Relaxed structures: YPd2Al3

Biaxial strain was applied to YPd2Al3 in the (10-10) plane. Positive strain is tensile. Indices refer to the conventional cell of the ordered crystal (P6/mmm). The atoms and the rest of the lattice relaxed, so that the only stress is the imposed one.

YPd2Al3 (P6/mmm), relaxed in HISS:
{"group": "P6/mmm", "cell": {"a": 5.374, "c": 4.178}, "sites": [["Al", "3g", 0, 0.5, 0.5], ["Pd", "2c", "1/3", "2/3", 0], ["Y", "1a", 0, 0, 0]]}

YPd2Al3 (P6/mmm), -1.5% biaxial strain in the (10-10) plane, relaxed in r2SCAN:
{"group": "Cmmm", "cell": {"a": 5.281, "b": 9.395, "c": 4.141}, "sites": [["Al", "2c", 0, 0.5, 0.5], ["Al", "4f", 0.25, 0.25, 0.5], ["Pd", "4i", 0, 0.3335, 0], ["Y", "2a", 0, 0, 0]]}

YPd2Al3 (P6/mmm), -1.5% biaxial strain in the (10-10) plane, relaxed in PBEsol:
{"group": "Cmmm", "cell": {"a": 5.255, "b": 9.352, "c": 4.121}, "sites": [["Al", "2c", 0, 0.5, 0.5], ["Al", "4f", 0.25, 0.25, 0.5], ["Pd", "4i", 0, 0.3334, 0], ["Y", "2a", 0, 0, 0]]}

YPd2Al3 (P6/mmm), -1.5% biaxial strain in the (10-10) plane, relaxed in r2SCAN+SOC:
{"group": "Cmmm", "cell": {"a": 5.279, "b": 9.394, "c": 4.142}, "sites": [["Al", "2c", 0, 0.5, 0.5], ["Al", "4f", 0.25, 0.25, 0.5], ["Pd", "4i", 0, 0.3334, 0], ["Y", "2a", 0, 0, 0]]}

YPd2Al3 (P6/mmm), -1.5% biaxial strain in the (10-10) plane, relaxed in HISS:
{"group": "Cmmm", "cell": {"a": 5.293, "b": 9.415, "c": 4.116}, "sites": [["Al", "2c", 0, 0.5, 0.5], ["Al", "4f", 0.25, 0.25, 0.5], ["Pd", "4i", 0, 0.3335, 0], ["Y", "2a", 0, 0, 0]]}

YPd2Al3 (P6/mmm), -1.5% biaxial strain in the (10-10) plane, relaxed in HSE06:
{"group": "Cmmm", "cell": {"a": 5.303, "b": 9.435, "c": 4.116}, "sites": [["Al", "2c", 0, 0.5, 0.5], ["Al", "4f", 0.25, 0.25, 0.5], ["Pd", "4i", 0, 0.3334, 0], ["Y", "2a", 0, 0, 0]]}

YPd2Al3 (P6/mmm), +1.5% biaxial strain in the (10-10) plane, relaxed in r2SCAN:
{"group": "Cmmm", "cell": {"a": 5.442, "b": 9.193, "c": 4.267}, "sites": [["Al", "2c", 0, 0.5, 0.5], ["Al", "4f", 0.25, 0.25, 0.5], ["Pd", "4i", 0, 0.3332, 0], ["Y", "2a", 0, 0, 0]]}

YPd2Al3 (P6/mmm), +1.5% biaxial strain in the (10-10) plane, relaxed in PBEsol:
{"group": "Cmmm", "cell": {"a": 5.415, "b": 9.144, "c": 4.246}, "sites": [["Al", "2c", 0, 0.5, 0.5], ["Al", "4f", 0.25, 0.25, 0.5], ["Pd", "4i", 0, 0.3333, 0], ["Y", "2a", 0, 0, 0]]}

YPd2Al3 (P6/mmm), +1.5% biaxial strain in the (10-10) plane, relaxed in r2SCAN+SOC:
{"group": "Cmmm", "cell": {"a": 5.44, "b": 9.189, "c": 4.268}, "sites": [["Al", "2c", 0, 0.5, 0.5], ["Al", "4f", 0.25, 0.25, 0.5], ["Pd", "4i", 0, 0.3332, 0], ["Y", "2a", 0, 0, 0]]}

YPd2Al3 (P6/mmm), +1.5% biaxial strain in the (10-10) plane, relaxed in HISS:
{"group": "Cmmm", "cell": {"a": 5.454, "b": 9.21, "c": 4.241}, "sites": [["Al", "2c", 0, 0.5, 0.5], ["Al", "4f", 0.25, 0.25, 0.5], ["Pd", "4i", 0, 0.3331, 0], ["Y", "2a", 0, 0, 0]]}

YPd2Al3 (P6/mmm), +1.5% biaxial strain in the (10-10) plane, relaxed in HSE06:
{"group": "Cmmm", "cell": {"a": 5.464, "b": 9.224, "c": 4.242}, "sites": [["Al", "2c", 0, 0.5, 0.5], ["Al", "4f", 0.25, 0.25, 0.5], ["Pd", "4i", 0, 0.3332, 0], ["Y", "2a", 0, 0, 0]]}

YPd2Al3 (P6/mmm), +3% biaxial strain in the (10-10) plane, relaxed in r2SCAN:
{"group": "Cmmm", "cell": {"a": 5.523, "b": 9.108, "c": 4.33}, "sites": [["Al", "2c", 0, 0.5, 0.5], ["Al", "4f", 0.25, 0.25, 0.5], ["Pd", "4i", 0, 0.333, 0], ["Y", "2a", 0, 0, 0]]}

YPd2Al3 (P6/mmm), +3% biaxial strain in the (10-10) plane, relaxed in PBEsol:
{"group": "Cmmm", "cell": {"a": 5.495, "b": 9.058, "c": 4.309}, "sites": [["Al", "2c", 0, 0.5, 0.5], ["Al", "4f", 0.25, 0.25, 0.5], ["Pd", "4i", 0, 0.3331, 0], ["Y", "2a", 0, 0, 0]]}

YPd2Al3 (P6/mmm), +3% biaxial strain in the (10-10) plane, relaxed in r2SCAN+SOC:
{"group": "Cmmm", "cell": {"a": 5.52, "b": 9.104, "c": 4.332}, "sites": [["Al", "2c", 0, 0.5, 0.5], ["Al", "4f", 0.25, 0.25, 0.5], ["Pd", "4i", 0, 0.333, 0], ["Y", "2a", 0, 0, 0]]}

YPd2Al3 (P6/mmm), +3% biaxial strain in the (10-10) plane, relaxed in HISS:
{"group": "Cmmm", "cell": {"a": 5.535, "b": 9.116, "c": 4.304}, "sites": [["Al", "2c", 0, 0.5, 0.5], ["Al", "4f", 0.25, 0.25, 0.5], ["Pd", "4i", 0, 0.3328, 0], ["Y", "2a", 0, 0, 0]]}

YPd2Al3 (P6/mmm), +3% biaxial strain in the (10-10) plane, relaxed in HSE06:
{"group": "Cmmm", "cell": {"a": 5.545, "b": 9.128, "c": 4.304}, "sites": [["Al", "2c", 0, 0.5, 0.5], ["Al", "4f", 0.25, 0.25, 0.5], ["Pd", "4i", 0, 0.3329, 0], ["Y", "2a", 0, 0, 0]]}

YPd2Al3 (P6/mmm), +3% biaxial strain in the (10-10) plane, other dimensions held, relaxed in r2SCAN:
{"group": "Cmmm", "cell": {"a": 5.523, "b": 9.287, "c": 4.33}, "sites": [["Al", "2c", 0, 0.5, 0.5], ["Al", "4f", 0.25, 0.25, 0.5], ["Pd", "4i", 0, 0.3332, 0], ["Y", "2a", 0, 0, 0]]}

YPd2Al3 (P6/mmm), +3% biaxial strain in the (10-10) plane, other dimensions held, relaxed in PBEsol:
{"group": "Cmmm", "cell": {"a": 5.495, "b": 9.24, "c": 4.309}, "sites": [["Al", "2c", 0, 0.5, 0.5], ["Al", "4f", 0.25, 0.25, 0.5], ["Pd", "4i", 0, 0.3333, 0], ["Y", "2a", 0, 0, 0]]}

YPd2Al3 (P6/mmm), +3% biaxial strain in the (10-10) plane, other dimensions held, relaxed in r2SCAN+SOC:
{"group": "Cmmm", "cell": {"a": 5.52, "b": 9.283, "c": 4.332}, "sites": [["Al", "2c", 0, 0.5, 0.5], ["Al", "4f", 0.25, 0.25, 0.5], ["Pd", "4i", 0, 0.3332, 0], ["Y", "2a", 0, 0, 0]]}

YPd2Al3 (P6/mmm), +3% biaxial strain in the (10-10) plane, other dimensions held, relaxed in HISS:
{"group": "Cmmm", "cell": {"a": 5.535, "b": 9.307, "c": 4.304}, "sites": [["Al", "2c", 0, 0.5, 0.5], ["Al", "4f", 0.25, 0.25, 0.5], ["Pd", "4i", 0, 0.333, 0], ["Y", "2a", 0, 0, 0]]}

YPd2Al3 (P6/mmm), +3% biaxial strain in the (10-10) plane, other dimensions held, relaxed in HSE06:
{"group": "Cmmm", "cell": {"a": 5.545, "b": 9.324, "c": 4.304}, "sites": [["Al", "2c", 0, 0.5, 0.5], ["Al", "4f", 0.25, 0.25, 0.5], ["Pd", "4i", 0, 0.3331, 0], ["Y", "2a", 0, 0, 0]]}
